Relaxed surfaces of MnFeCo2 (Fm-3m)

Miller indices refer to the conventional cell with roughly a = 5.7 Å. A slab's termination, or an adsorbate's site, needn't be the most stable one. Unless it was free, the lattice is the bulk crystal's, which may come from another functional.

A (210) slab (36 Co, 18 Fe and 18 Mn atoms, net moment 179.3 μB), relaxed in r2SCAN:
72
Lattice="5.6873 0 0 0 12.7171 0 0 0 25.7254" pbc="T T F"
Co 1.414 2.255 7.222
Co 4.273 2.255 7.222
Mn 0 0.1 7.664
Mn 2.844 6.408 7.672
Fe 2.844 0.111 7.875
Fe 0 6.31 7.883
Co 1.408 4.407 8.334
Co 4.279 4.407 8.334
Co 1.45 10.885 8.353
Co 4.237 10.885 8.353
Mn 0 8.919 8.937
Fe 0 2.544 9.12
Mn 2.844 2.561 9.115
Fe 2.844 8.933 9.095
Co 1.428 7.004 9.617
Co 4.259 7.004 9.617
Co 1.412 0.654 9.681
Co 4.275 0.654 9.681
Mn 0 5.08 10.302
Fe 2.844 5.085 10.287
Fe 0 11.444 10.264
Mn 2.844 11.453 10.295
Co 1.415 9.537 10.914
Co 4.272 9.537 10.914
Co 1.419 3.187 10.98
Co 4.268 3.187 10.98
Mn 0 1.271 11.622
Fe 2.844 1.267 11.615
Fe 0 7.636 11.578
Mn 2.844 7.635 11.59
Co 1.426 5.727 12.198
Co 4.262 5.727 12.198
Co 1.419 12.076 12.225
Co 4.269 12.076 12.225
Fe 0 3.815 12.863
Mn 2.844 3.815 12.863
Mn 0 10.174 12.863
Fe 2.844 10.174 12.863
Co 1.426 1.904 13.527
Co 4.262 1.904 13.527
Co 1.419 8.271 13.501
Co 4.269 8.271 13.501
Mn 0 6.36 14.103
Fe 2.844 6.363 14.11
Fe 0 12.712 14.147
Mn 2.844 12.712 14.135
Co 1.419 4.444 14.746
Co 4.268 4.444 14.746
Co 1.415 10.81 14.811
Co 4.272 10.81 14.811
Fe 2.844 2.545 15.439
Mn 0 2.551 15.423
Mn 2.844 8.894 15.43
Fe 0 8.904 15.461
Co 1.412 6.976 16.044
Co 4.275 6.976 16.044
Co 1.428 0.626 16.108
Co 4.259 0.626 16.108
Fe 0 5.087 16.605
Mn 2.844 5.069 16.611
Fe 2.844 11.414 16.631
Mn 0 11.428 16.789
Co 1.408 3.223 17.392
Co 4.279 3.223 17.392
Co 1.45 9.462 17.372
Co 4.237 9.462 17.372
Fe 0 1.321 17.842
Fe 2.844 7.519 17.85
Mn 2.844 1.222 18.053
Mn 0 7.53 18.061
Co 1.414 5.375 18.504
Co 4.273 5.375 18.504
